Relaxed point defects in CaBe2N2 (P-3m1)

Each is one defect in a periodic cell, named by the atoms that it adds and removes. Nearby atoms may have rearranged, and its site needn't be the most stable one. Unless it was free, the lattice is the bulk crystal's, which may come from another functional.

One N vacancy (Be48Ca24N47), relaxed in r2SCAN:
119
Lattice="-9.255 -5.3434 0 9.255 -5.3434 0 0 0 11.0464" pbc="T T T"
Ca 0 -10.678 0.006
Ca -1.535 -8.02 0.006
Ca 1.535 -8.02 0.006
N -1.548 -4.457 1.648
N 1.548 -4.457 1.648
N -4.628 -4.446 1.648
N 4.628 -4.446 1.648
N -3.079 -1.784 1.648
N 3.079 -1.784 1.648
N -1.535 -9.792 1.678
N 1.535 -9.792 1.678
N -3.093 -7.12 1.653
N 0 -7.134 1.678
N 3.093 -7.12 1.653
N 0 -1.791 1.653
Be -3.123 -8.872 2.13
Be 3.123 -8.872 2.13
Be -4.631 -6.232 2.135
Be -1.591 -6.218 2.13
Be 1.591 -6.218 2.13
Be 4.631 -6.232 2.135
Be -3.085 -3.562 2.132
Be 0 -3.567 2.135
Be 3.085 -3.562 2.132
Be -1.532 -0.94 2.13
Be 1.532 -0.94 2.13
Be 0 -8.906 2.184
Be 0 -6.896 3.33
Be -7.515 -4.567 3.33
Be 7.515 -4.567 3.33
Be -3.093 -7.12 3.386
Be 3.093 -7.12 3.386
Be -4.609 -4.463 3.381
Be 4.609 -4.463 3.381
Be -1.543 -4.432 3.381
Be 1.543 -4.432 3.381
Be -3.103 -1.792 3.381
Be 0 -1.79 3.386
Be 3.103 -1.792 3.381
N -7.698 -6.233 3.865
N -4.62 -6.238 3.867
N -1.534 -6.222 3.865
N 1.534 -6.222 3.865
N 4.62 -6.238 3.867
N 7.698 -6.233 3.865
N -6.164 -3.575 3.865
N -3.085 -3.562 3.866
N 0 -3.554 3.867
N 3.085 -3.562 3.866
N 6.164 -3.575 3.865
Ca -1.56 -8.005 5.54
Ca 1.56 -8.005 5.54
Ca -6.161 -5.348 5.549
Ca -3.084 -5.339 5.53
Ca 0 -5.334 5.549
Ca 3.084 -5.339 5.53
Ca 6.161 -5.348 5.549
Ca -4.624 -2.674 5.53
Ca -1.546 -2.673 5.53
Ca 1.546 -2.673 5.53
Ca 4.624 -2.674 5.53
Ca 0 -0.02 5.54
N -3.082 -7.126 7.176
N 0 -7.123 7.171
N 3.082 -7.126 7.176
N -7.711 -4.453 7.171
N -4.627 -4.454 7.178
N -1.542 -4.452 7.178
N 1.542 -4.452 7.178
N 4.627 -4.454 7.178
N 7.711 -4.453 7.171
N -3.086 -1.781 7.178
N 0 -1.778 7.176
N 3.086 -1.781 7.178
Be 0 -8.906 7.655
Be -7.71 -6.234 7.669
Be -4.624 -6.236 7.67
Be -1.541 -6.232 7.669
Be 1.541 -6.232 7.669
Be 4.624 -6.236 7.67
Be 7.71 -6.234 7.669
Be -6.169 -3.564 7.669
Be -3.085 -3.562 7.667
Be 0 -3.559 7.67
Be 3.085 -3.562 7.667
Be 6.169 -3.564 7.669
Be -1.539 -9.794 8.907
Be 1.539 -9.794 8.907
Be -6.169 -7.124 8.905
Be -3.078 -7.129 8.907
Be 0 -7.129 8.907
Be 3.078 -7.129 8.907
Be 6.169 -7.124 8.905
Be -4.628 -4.454 8.905
Be -1.541 -4.453 8.905
Be 1.541 -4.453 8.905
Be 4.628 -4.454 8.905
Be 0 -1.773 8.907
N -3.082 -8.905 9.398
N 0 -8.906 9.395
N 3.082 -8.905 9.398
N -7.715 -6.232 9.398
N -4.628 -6.234 9.396
N -1.542 -6.237 9.398
N 1.542 -6.237 9.398
N 4.628 -6.234 9.396
N 7.715 -6.232 9.398
N -3.085 -3.562 9.396
N 0 -3.563 9.396
N 3.085 -3.562 9.396
Ca -4.631 -8.012 11.032
Ca 4.631 -8.012 11.032
Ca -6.172 -5.342 11.044
Ca -3.089 -5.342 11.032
Ca 0 -5.346 11.044
Ca 3.089 -5.342 11.032
Ca 6.172 -5.342 11.044
Ca -1.542 -2.676 11.032
Ca 1.542 -2.676 11.032
